Relaxed structures from a DFT study of interstitial C near the interface of SiO2 on 4H-SiC(1-100)

They can include metastable forms and reference structures, such as a clean host or a free molecule. Learned potentials proposed many of the starting structures, and made any amorphous part.

A periodic cell (C81H4O69Si112), relaxed in r2SCAN:
266
Lattice="12.3112 0 0 0 10.0772 0 -0.1149 0.7693 25.09" pbc="T T T"
Si 7.624 5.18 0.182
Si 4.526 5.296 0.176
C 7.759 7.085 0.196
C 1.485 7.19 0.24
C 4.595 7.207 0.167
H 3.026 10.042 0.174
Si 1.477 5.299 0.305
Si 10.745 5.156 0.35
C 10.74 7.048 0.378
C 6.072 4.594 1.048
Si 6.089 2.709 1.133
Si 3.024 2.796 1.12
C 9.149 4.555 1.128
Si 3.047 7.777 1.135
Si 6.157 7.79 1.051
Si 9.178 2.711 1.222
Si 12.291 2.661 1.151
C 12.297 4.547 1.168
C 3.03 4.689 1.182
Si 9.208 7.774 1.196
Si 12.278 7.771 1.187
C 3.034 9.645 1.199
C 12.228 9.65 1.191
C 6.158 9.672 1.158
C 9.184 9.668 1.179
Si 1.491 0.21 2.041
Si 4.584 0.22 2.022
C 1.522 2.102 2.027
C 4.546 2.118 2.003
Si 7.655 0.207 2.088
Si 10.716 0.2 2.093
C 7.623 2.103 2.062
C 10.738 2.095 2.066
Si 6.102 5.236 2.87
Si 9.172 5.229 2.912
Si 12.276 5.216 2.944
Si 3.036 5.267 2.944
C 6.139 7.135 2.851
C 9.198 7.126 2.948
C 12.278 7.117 2.945
C 3.043 7.155 2.921
Si 1.504 2.724 3.812
Si 4.56 2.729 3.796
Si 7.637 2.724 3.822
Si 10.732 2.72 3.827
C 1.502 4.613 3.838
C 4.576 4.62 3.801
C 7.633 4.612 3.795
C 10.719 4.608 3.81
Si 10.739 7.75 3.836
Si 1.503 7.765 3.827
Si 4.592 7.771 3.783
Si 7.652 7.755 3.809
C 7.654 9.643 3.846
C 1.49 9.653 3.823
C 4.583 9.659 3.806
C 10.726 9.639 3.853
Si 3.035 0.204 4.702
Si 6.109 0.207 4.711
Si 9.191 0.201 4.73
Si 12.27 0.203 4.724
C 3.033 2.1 4.698
C 6.097 2.101 4.692
C 9.185 2.097 4.701
C 12.273 2.1 4.706
Si 1.492 5.247 5.613
Si 4.574 5.249 5.579
Si 7.642 5.247 5.576
Si 10.723 5.244 5.59
C 1.498 7.141 5.61
C 4.582 7.146 5.573
C 7.649 7.139 5.586
C 10.733 7.136 5.609
Si 3.026 2.728 6.47
Si 6.102 2.726 6.461
Si 9.186 2.726 6.469
Si 12.262 2.726 6.479
C 3.038 4.619 6.492
C 6.105 4.614 6.459
C 9.185 4.615 6.468
C 12.254 4.616 6.492
Si 3.042 7.764 6.487
Si 6.115 7.769 6.474
Si 9.19 7.764 6.484
Si 12.268 7.763 6.506
C 3.029 9.653 6.486
C 6.109 9.657 6.488
C 9.195 9.651 6.501
C 12.268 9.652 6.503
C 4.562 2.104 7.34
C 7.646 2.101 7.343
C 1.486 2.102 7.361
C 10.721 2.106 7.363
Si 1.492 10.285 7.389
Si 4.564 10.286 7.37
Si 7.654 10.285 7.372
Si 10.733 10.286 7.394
Si 6.105 5.25 8.226
Si 9.186 5.252 8.246
C 6.122 7.145 8.245
Si 3.039 5.249 8.279
Si 12.244 5.249 8.276
C 3.044 7.144 8.278
C 9.189 7.143 8.258
C 12.261 7.143 8.293
Si 1.468 2.722 9.131
Si 4.562 2.732 9.097
Si 7.645 2.73 9.107
Si 10.71 2.731 9.137
C 1.472 4.614 9.143
C 7.639 4.619 9.09
Si 4.601 7.771 9.149
Si 7.658 7.771 9.148
C 4.56 9.655 9.147
C 7.662 9.655 9.147
C 4.597 4.624 9.159
C 10.698 4.625 9.187
Si 1.499 7.77 9.172
Si 10.709 7.77 9.174
C 1.487 9.657 9.178
C 10.74 9.655 9.179
C 6.094 2.092 9.941
C 3.019 2.097 9.984
C 9.174 2.1 10.007
C 12.236 2.108 10.025
Si 6.109 10.286 9.997
Si 9.202 10.293 10.05
Si -0.04 10.286 10.1
Si 3.022 10.27 10.073
Si 7.637 5.256 10.84
Si 1.472 5.265 10.906
C 4.66 7.161 10.932
C 7.667 7.153 10.934
Si 4.658 5.279 10.96
Si 10.686 5.278 10.991
C 1.503 7.151 10.959
C 10.681 7.166 10.973
Si 6.079 2.701 11.679
Si 3.06 2.849 11.676
C 3.066 4.688 11.702
Si 9.198 2.697 11.782
Si 12.218 2.753 11.791
C 6.2 4.572 11.845
C 9.103 4.578 11.779
Si 3.11 7.706 11.82
Si 12.238 7.75 11.816
Si 6.167 7.826 11.833
C 6.124 9.695 11.767
C 9.209 9.708 11.846
C 12.225 4.649 11.87
Si 9.158 7.834 11.873
C -0.047 9.621 11.918
C 3.036 9.592 11.862
C 1.522 2.354 12.529
C 4.548 2.119 12.572
C 7.602 2.125 12.605
C 10.724 2.084 12.695
Si 4.58 10.299 12.66
Si 7.636 10.342 12.67
Si 10.75 10.287 12.825
Si 1.498 9.954 12.92
O 8.674 4.97 13.156
O 3.327 6.902 13.262
O 12.138 7.044 13.296
Si 2.985 5.318 13.432
Si 7.133 4.45 13.516
O 6.378 7.503 13.463
O 8.965 7.582 13.51
C 1.675 1.576 13.63
Si 0.036 5.453 13.578
H 10.709 2.527 13.701
O 7.318 2.837 13.856
O 1.534 5.182 14.117
O 1.741 8.914 14.136
H 4.647 9.884 14.079
Si 4.067 2.698 14.221
O 7.6 9.741 14.191
O 3.915 4.325 14.319
Si 7.645 8.111 14.338
O 10.876 9.798 14.397
O 2.666 1.802 14.504
O 11.401 5.033 14.821
O 6.489 5.006 14.859
O 4.888 2.254 15.509
Si 1.76 8.615 15.71
O 7.631 7.819 15.929
Si 11.215 9.34 15.929
O 2.773 7.36 15.953
O 0.192 8.346 16.07
Si 11.495 4.627 16.387
O 11.147 3.044 16.46
Si 6.27 5.054 16.462
O 5.235 6.284 16.643
O 9.931 8.676 16.616
O 2.336 9.881 16.576
O 11.605 0.538 16.826
Si 4.481 2.774 16.99
O 0.673 4.819 17.039
O 7.773 5.147 16.977
Si 4.053 7.309 16.967
O 3.149 3.701 17.075
O 4.644 8.842 17.081
Si 8.489 8.321 17.248
O 5.697 3.783 17.319
O 10.405 5.438 17.254
Si 11.816 1.967 17.468
Si 3.599 10.001 17.605
O 1.072 2.315 17.686
O 4.253 1.395 17.81
Si 1.709 3.806 17.794
Si 8.961 5.486 17.985
O 7.768 9.589 18.011
O 8.679 7.076 18.312
O 3.379 6.933 18.394
O 11.145 2.127 18.922
O 8.911 4.344 19.146
O 3.117 9.518 19.077
O 1.915 4.243 19.339
Si 8.064 10.19 19.527
Si 3.37 8.003 19.61
O 9.644 9.789 19.607
O 7.934 1.775 19.794
O 4.856 7.917 20.212
Si 8.606 3.238 20.322
O 11.736 8.147 20.338
Si 11.349 2.151 20.528
O 2.135 7.636 20.553
O 7.094 9.328 20.551
Si 10.721 9.369 20.737
Si 1.282 4.317 20.828
O 0.268 3.071 21.013
O 0.461 5.719 20.985
O 11.589 10.709 21.049
O 9.967 2.785 21.079
Si 0.643 7.329 21.076
Si 6.16 8.099 21.132
O 6.942 6.675 21.252
O 7.834 4.177 21.44
O 2.49 4.157 21.93
O 9.719 8.978 21.936
Si 7.826 5.647 22.162
O 9.26 6.437 22.345
O 0.607 7.865 22.591
O 5.537 8.339 22.601
Si 9.398 7.904 23.066
O 2.932 8.958 23.113
Si 2.756 4.52 23.484
Si 1.397 8.784 23.644
Si 4.467 8.937 23.63
O 7.329 5.47 23.709
O 0.755 10.297 23.678
O 4.943 10.511 23.741
O 4.1 5.438 23.754
O 7.632 0.911 23.858
O 10.482 0.88 23.887
O 1.462 5.425 23.894
O 8.02 8.256 23.898
H 10.685 5.509 24.03
O 10.667 8.141 24.052
Si 11.975 1.041 24.559
Si 6.155 1.133 24.553
Si 9.058 1.217 24.599
O 2.863 3.273 24.562
O 5.947 2.743 24.742
O -0.096 2.661 24.761
O 9.069 2.84 24.81

A periodic cell (C81H4O69Si112), relaxed in r2SCAN:
266
Lattice="12.3112 0 0 0 10.0772 0 -0.1149 0.7693 25.09" pbc="T T T"
Si 7.623 5.179 0.182
Si 4.526 5.295 0.176
C 7.759 7.085 0.196
C 1.485 7.189 0.24
C 4.595 7.207 0.166
H 3.025 10.042 0.174
Si 1.477 5.299 0.305
Si 10.745 5.156 0.35
C 10.74 7.048 0.377
C 6.072 4.594 1.048
Si 6.088 2.709 1.132
Si 3.023 2.796 1.119
C 9.148 4.555 1.127
Si 3.047 7.776 1.134
Si 6.157 7.789 1.051
Si 9.178 2.711 1.222
Si 12.29 2.66 1.15
C 12.297 4.547 1.168
C 3.03 4.689 1.181
Si 9.208 7.773 1.196
Si 12.277 7.771 1.187
C 3.034 9.645 1.198
C 12.228 9.649 1.191
C 6.158 9.672 1.158
C 9.184 9.668 1.178
Si 1.491 0.209 2.041
Si 4.584 0.22 2.022
C 1.522 2.102 2.026
C 4.545 2.118 2.003
Si 7.654 0.207 2.088
Si 10.716 0.2 2.093
C 7.623 2.103 2.062
C 10.737 2.095 2.065
Si 6.101 5.236 2.87
Si 9.171 5.229 2.912
Si 12.276 5.216 2.943
Si 3.036 5.267 2.944
C 6.139 7.135 2.85
C 9.198 7.126 2.947
C 12.278 7.117 2.945
C 3.043 7.155 2.921
Si 1.504 2.724 3.811
Si 4.56 2.729 3.795
Si 7.636 2.724 3.821
Si 10.732 2.72 3.827
C 1.502 4.613 3.838
C 4.576 4.62 3.801
C 7.633 4.612 3.794
C 10.719 4.608 3.81
Si 10.738 7.75 3.836
Si 1.503 7.765 3.827
Si 4.592 7.771 3.782
Si 7.652 7.755 3.809
C 7.654 9.643 3.846
C 1.49 9.653 3.822
C 4.583 9.659 3.805
C 10.726 9.639 3.852
Si 3.035 0.204 4.702
Si 6.109 0.207 4.711
Si 9.19 0.2 4.729
Si 12.27 0.203 4.723
C 3.033 2.1 4.698
C 6.097 2.101 4.691
C 9.185 2.097 4.701
C 12.273 2.1 4.705
Si 1.492 5.247 5.612
Si 4.574 5.249 5.579
Si 7.642 5.247 5.576
Si 10.723 5.244 5.59
C 1.498 7.141 5.61
C 4.582 7.146 5.572
C 7.649 7.139 5.585
C 10.733 7.136 5.609
Si 3.025 2.728 6.47
Si 6.102 2.726 6.461
Si 9.186 2.726 6.469
Si 12.262 2.726 6.479
C 3.038 4.619 6.491
C 6.105 4.614 6.459
C 9.185 4.615 6.467
C 12.253 4.616 6.492
Si 3.042 7.764 6.487
Si 6.115 7.769 6.473
Si 9.189 7.764 6.484
Si 12.267 7.763 6.505
C 3.029 9.653 6.485
C 6.108 9.656 6.488
C 9.195 9.651 6.501
C 12.268 9.652 6.502
C 4.562 2.104 7.339
C 7.646 2.101 7.342
C 1.486 2.102 7.36
C 10.72 2.106 7.363
Si 1.492 10.285 7.388
Si 4.563 10.286 7.37
Si 7.654 10.285 7.371
Si 10.733 10.286 7.394
Si 6.105 5.251 8.226
Si 9.185 5.252 8.245
C 6.122 7.145 8.245
Si 3.039 5.249 8.279
Si 12.244 5.249 8.275
C 3.044 7.144 8.278
C 9.189 7.143 8.258
C 12.26 7.143 8.293
Si 1.467 2.722 9.131
Si 4.562 2.732 9.096
Si 7.645 2.73 9.107
Si 10.71 2.731 9.137
C 1.472 4.614 9.143
C 7.639 4.619 9.09
Si 4.601 7.772 9.149
Si 7.657 7.771 9.148
C 4.56 9.655 9.146
C 7.662 9.655 9.147
C 4.597 4.624 9.159
C 10.698 4.625 9.186
Si 1.499 7.77 9.172
Si 10.708 7.77 9.174
C 1.487 9.657 9.178
C 10.739 9.655 9.179
C 6.094 2.092 9.94
C 3.019 2.097 9.983
C 9.174 2.1 10.006
C 12.236 2.108 10.025
Si 6.109 10.286 9.997
Si 9.201 10.293 10.05
Si -0.04 10.286 10.1
Si 3.022 10.27 10.072
Si 7.637 5.257 10.84
Si 1.471 5.265 10.906
C 4.66 7.161 10.931
C 7.667 7.154 10.933
Si 4.658 5.279 10.959
Si 10.686 5.278 10.99
C 1.503 7.151 10.958
C 10.681 7.166 10.973
Si 6.079 2.701 11.679
Si 3.06 2.849 11.675
C 3.066 4.688 11.702
Si 9.198 2.697 11.781
Si 12.218 2.753 11.79
C 6.2 4.573 11.845
C 9.103 4.578 11.778
Si 3.11 7.707 11.82
Si 12.238 7.75 11.815
Si 6.167 7.826 11.833
C 6.124 9.695 11.766
C 9.208 9.708 11.845
C 12.225 4.649 11.87
Si 9.158 7.834 11.872
C -0.047 9.622 11.917
C 3.036 9.593 11.861
C 1.522 2.354 12.529
C 4.548 2.119 12.572
C 7.602 2.125 12.605
C 10.724 2.084 12.695
Si 4.58 10.299 12.659
Si 7.636 10.343 12.669
Si 10.75 10.287 12.824
Si 1.498 9.954 12.919
O 8.675 4.97 13.155
O 3.328 6.903 13.261
O 12.138 7.044 13.296
Si 2.986 5.318 13.431
Si 7.133 4.45 13.516
O 6.378 7.503 13.463
O 8.964 7.582 13.509
C 1.676 1.576 13.63
Si 0.036 5.454 13.578
H 10.708 2.527 13.7
O 7.318 2.837 13.855
O 1.534 5.183 14.117
O 1.741 8.915 14.135
H 4.646 9.885 14.078
Si 4.068 2.698 14.221
O 7.6 9.741 14.19
O 3.916 4.326 14.319
Si 7.645 8.111 14.338
O 10.875 9.797 14.396
O 2.667 1.802 14.504
O 11.402 5.034 14.821
O 6.49 5.006 14.858
O 4.889 2.255 15.509
Si 1.76 8.616 15.71
O 7.63 7.82 15.928
Si 11.214 9.34 15.929
O 2.774 7.361 15.952
O 0.192 8.347 16.07
Si 11.495 4.628 16.387
O 11.145 3.046 16.462
Si 6.271 5.054 16.461
O 5.236 6.285 16.642
O 9.931 8.675 16.616
O 2.337 9.882 16.577
O 11.603 0.539 16.824
Si 4.481 2.775 16.989
O 0.673 4.82 17.039
O 7.774 5.146 16.975
Si 4.054 7.31 16.966
O 3.149 3.701 17.074
O 4.644 8.843 17.081
Si 8.489 8.321 17.247
O 5.697 3.784 17.319
O 10.405 5.44 17.254
Si 11.815 1.968 17.468
Si 3.599 10.002 17.605
O 1.071 2.315 17.685
O 4.253 1.396 17.81
Si 1.709 3.806 17.794
Si 8.961 5.487 17.984
O 7.767 9.589 18.011
O 8.677 7.076 18.311
O 3.38 6.934 18.393
O 11.145 2.125 18.923
O 8.912 4.344 19.146
O 3.118 9.519 19.078
O 1.916 4.242 19.339
Si 8.064 10.191 19.526
Si 3.37 8.003 19.61
O 9.644 9.789 19.607
O 7.934 1.775 19.794
O 4.856 7.917 20.212
Si 8.606 3.238 20.321
O 11.736 8.147 20.338
Si 11.35 2.15 20.528
O 2.135 7.636 20.552
O 7.094 9.328 20.551
Si 10.721 9.369 20.737
Si 1.282 4.316 20.828
O 0.269 3.07 21.012
O 0.461 5.718 20.984
O 11.589 10.708 21.049
O 9.968 2.786 21.079
Si 0.644 7.329 21.075
Si 6.16 8.099 21.131
O 6.942 6.676 21.251
O 7.834 4.177 21.439
O 2.49 4.157 21.929
O 9.718 8.977 21.935
Si 7.826 5.647 22.162
O 9.261 6.437 22.346
O 0.608 7.864 22.59
O 5.537 8.339 22.6
Si 9.398 7.903 23.065
O 2.932 8.958 23.113
Si 2.756 4.52 23.483
Si 1.397 8.784 23.644
Si 4.467 8.937 23.63
O 7.328 5.47 23.709
O 0.755 10.297 23.678
O 4.942 10.511 23.74
O 4.1 5.438 23.754
O 7.632 0.911 23.857
O 10.482 0.879 23.887
O 1.462 5.425 23.894
O 8.02 8.256 23.897
H 10.685 5.509 24.03
O 10.667 8.141 24.052
Si 11.975 1.04 24.559
Si 6.155 1.133 24.552
Si 9.058 1.217 24.598
O 2.863 3.273 24.561
O 5.947 2.743 24.741
O -0.097 2.66 24.76
O 9.069 2.84 24.809

A periodic cell (C81H4O69Si112, charge +1, net moment 1 μB), relaxed in r2SCAN:
266
Lattice="12.3112 0 0 0 10.0772 0 -0.1149 0.7693 25.09" pbc="T T T"
C 4.617 7.196 0.147
Si 7.626 5.163 0.172
Si 4.534 5.282 0.164
C 7.778 7.07 0.185
C 1.496 7.188 0.233
H 3.043 10.036 0.168
Si 10.752 5.139 0.338
Si 1.486 5.297 0.304
C 10.747 7.034 0.356
C 6.081 4.582 1.047
Si 6.101 2.697 1.131
Si 3.033 2.789 1.115
C 9.157 4.545 1.122
Si 3.063 7.77 1.126
Si 6.167 7.783 1.056
Si 9.189 2.7 1.22
Si 12.301 2.657 1.151
C -0.005 4.544 1.169
C 3.041 4.683 1.18
Si 9.219 7.775 1.203
Si 12.291 7.773 1.181
C 3.05 9.638 1.192
C 12.24 9.647 1.187
C 6.176 9.662 1.153
C 9.2 9.661 1.172
Si 1.505 0.203 2.036
Si 4.598 0.211 2.017
C 1.534 2.095 2.027
C 4.558 2.108 2.001
Si 7.669 0.198 2.086
Si 10.73 0.195 2.091
C 7.638 2.092 2.064
C 10.749 2.088 2.068
C 6.155 7.124 2.85
Si 6.114 5.223 2.868
Si 9.184 5.217 2.908
Si 12.287 5.208 2.942
Si 3.05 5.258 2.941
C 3.059 7.146 2.914
C 9.212 7.115 2.942
C 12.288 7.109 2.937
Si 1.517 2.714 3.81
Si 4.575 2.717 3.793
Si 7.654 2.713 3.824
Si 10.746 2.711 3.829
C 1.515 4.604 3.837
C 4.59 4.608 3.801
C 7.648 4.601 3.796
C 10.731 4.599 3.812
Si 7.666 7.745 3.811
Si 10.753 7.741 3.835
Si 1.518 7.755 3.82
Si 4.606 7.761 3.78
C 1.505 9.643 3.817
C 4.6 9.648 3.8
C 7.673 9.631 3.842
C 10.74 9.629 3.849
Si 3.051 0.192 4.694
Si 6.127 0.195 4.705
Si 9.207 0.19 4.73
Si 12.284 0.192 4.718
C 3.048 2.088 4.697
C 6.115 2.088 4.69
C 9.203 2.086 4.712
C 12.286 2.089 4.708
Si 1.507 5.233 5.611
Si 4.591 5.234 5.578
Si 7.66 5.233 5.58
Si 10.738 5.232 5.592
C 1.513 7.128 5.604
C 4.601 7.131 5.569
C 7.67 7.125 5.587
C 10.748 7.122 5.607
Si 3.043 2.713 6.468
Si 6.123 2.712 6.458
Si 9.207 2.713 6.484
Si 12.278 2.714 6.481
C 3.054 4.603 6.492
C 6.122 4.599 6.463
C 9.204 4.602 6.478
C 12.27 4.603 6.495
Si -0.029 7.749 6.499
Si 3.061 7.749 6.478
Si 6.134 7.753 6.47
Si 9.209 7.75 6.488
C -0.029 9.637 6.495
C 3.049 9.638 6.476
C 6.132 9.64 6.478
C 9.213 9.638 6.501
C 4.585 2.085 7.333
C 1.5 2.086 7.36
C 7.663 2.086 7.352
C 10.747 2.093 7.388
Si 1.508 10.269 7.372
Si 4.59 10.267 7.353
Si 7.671 10.27 7.37
Si 10.75 10.271 7.392
Si 6.124 5.232 8.23
C 6.145 7.124 8.243
Si 3.055 5.23 8.277
Si 9.207 5.236 8.258
Si 12.262 5.232 8.278
C -0.037 7.125 8.287
C 3.063 7.125 8.268
C 9.211 7.127 8.267
Si 1.486 2.706 9.128
Si 4.589 2.714 9.086
Si 7.663 2.715 9.117
C 7.656 4.601 9.098
Si 4.623 7.74 9.14
C 4.596 9.625 9.123
C 7.68 9.64 9.146
Si 10.742 2.72 9.171
C 1.491 4.594 9.15
C 4.609 4.601 9.167
C 10.726 4.61 9.207
Si 1.515 7.748 9.15
Si 7.676 7.754 9.151
Si 10.732 7.752 9.183
C 1.503 9.636 9.155
C 10.755 9.64 9.174
C 3.048 2.06 9.942
C 6.108 2.076 9.96
C 9.193 2.084 10.021
Si 3.061 10.238 10.006
Si 6.129 10.268 9.996
Si 9.216 10.277 10.048
C -0.028 2.099 10.088
Si -0.026 10.272 10.077
Si 7.651 5.243 10.845
Si 1.487 5.237 10.916
C 1.522 7.13 10.932
C 4.667 7.122 10.932
C 7.683 7.139 10.938
Si 4.655 5.228 10.976
Si 10.72 5.258 11.015
C 10.716 7.152 10.998
Si 3.046 2.709 11.646
Si 6.085 2.688 11.703
C 3.045 4.594 11.749
Si 9.207 2.69 11.79
C 9.122 4.566 11.78
Si 3.111 7.708 11.77
Si -0.026 7.757 11.815
Si 6.179 7.804 11.838
C 3.078 9.585 11.791
C 6.14 9.68 11.767
C 9.222 9.695 11.84
Si -0.055 2.742 11.889
C -0.043 4.637 11.922
C 6.212 4.557 11.861
Si 9.178 7.818 11.88
C -0.022 9.627 11.885
C 1.565 2.052 12.631
C 4.536 2.096 12.606
C 7.605 2.118 12.637
C 10.725 2.083 12.715
Si 1.565 10.195 12.682
Si 4.6 10.273 12.663
Si 7.653 10.328 12.68
Si 10.757 10.288 12.803
O 8.706 4.944 13.154
O 3.274 6.95 13.235
O -0.048 7.088 13.316
Si 3.01 5.359 13.443
Si 7.161 4.458 13.532
O 6.389 7.493 13.466
O 8.979 7.563 13.512
Si 0.084 5.488 13.617
H 10.677 2.487 13.736
O 7.309 2.838 13.882
C 1.939 2.436 14.019
H 4.622 9.819 14.068
Si 3.918 2.813 14.172
O 1.58 5.195 14.167
O 1.746 9.705 14.212
O 7.611 9.721 14.194
O 4.042 4.446 14.326
Si 7.662 8.091 14.347
O 10.833 9.829 14.371
O 11.398 5.072 14.809
O 6.635 5.104 14.879
O 1.212 2.463 14.978
O 4.351 2.104 15.525
Si 1.778 8.999 15.674
O 2.811 7.742 15.752
O 7.66 7.812 15.938
Si 11.199 9.421 15.907
O 0.251 8.53 15.962
Si 11.358 4.683 16.386
Si 6.14 5.176 16.418
O 11.006 3.109 16.502
O 5.104 6.423 16.474
O 9.964 8.68 16.605
O 2.313 10.122 16.728
O 11.533 0.625 16.809
Si 4.003 7.527 16.851
Si 4.245 2.843 16.978
O 5.506 3.823 17.046
O 2.962 3.814 17.088
O 0.49 4.922 17.119
O 10.175 5.494 17.113
O 4.636 9.026 17.116
Si 8.516 8.359 17.249
O 7.483 5.274 17.252
Si 11.688 2.038 17.505
Si 3.596 10.148 17.738
O 0.915 2.427 17.821
Si 1.547 3.917 17.852
O 4.199 1.562 17.967
Si 8.842 5.55 18.031
O 7.779 9.649 17.955
O 3.257 7.095 18.227
O 8.688 7.158 18.36
O 10.981 2.119 18.948
O 8.926 4.38 19.169
O 3.158 9.585 19.192
O 1.843 4.373 19.373
Si 8.027 10.214 19.492
Si 3.327 8.009 19.568
O 9.597 9.788 19.611
O 7.906 1.796 19.778
O 4.815 7.79 20.151
Si 8.578 3.253 20.321
O 11.696 8.156 20.344
Si 11.278 2.16 20.541
O 2.087 7.594 20.489
O 7.019 9.327 20.465
Si 10.679 9.378 20.735
Si 1.214 4.344 20.862
O 0.213 3.081 20.984
O 9.911 2.797 21.13
O 0.383 5.731 21.068
Si 0.606 7.338 21.074
Si 6.117 8.079 21.058
O 11.541 10.718 21.057
O 6.941 6.685 21.226
O 7.778 4.179 21.429
O 2.441 4.143 21.937
O 9.677 8.982 21.938
Si 7.796 5.646 22.146
O 9.241 6.423 22.347
O 5.51 8.348 22.53
O 0.603 7.9 22.581
Si 9.373 7.891 23.048
O 2.941 8.957 23.105
Si 2.747 4.508 23.48
Si 1.41 8.796 23.635
Si 4.48 8.933 23.602
O 4.098 5.422 23.747
O 7.306 5.474 23.7
O 0.778 10.311 23.683
O 4.962 10.501 23.735
O 7.648 0.902 23.852
O 10.499 0.874 23.884
O 1.463 5.425 23.898
O 8.006 8.252 23.906
H 10.699 5.494 24.017
O 10.634 8.141 24.051
Si 6.172 1.124 24.544
Si 11.989 1.045 24.554
Si 9.073 1.212 24.588
O 2.863 3.264 24.562
O 5.963 2.733 24.742
O -0.089 2.664 24.761
O 9.082 2.833 24.808
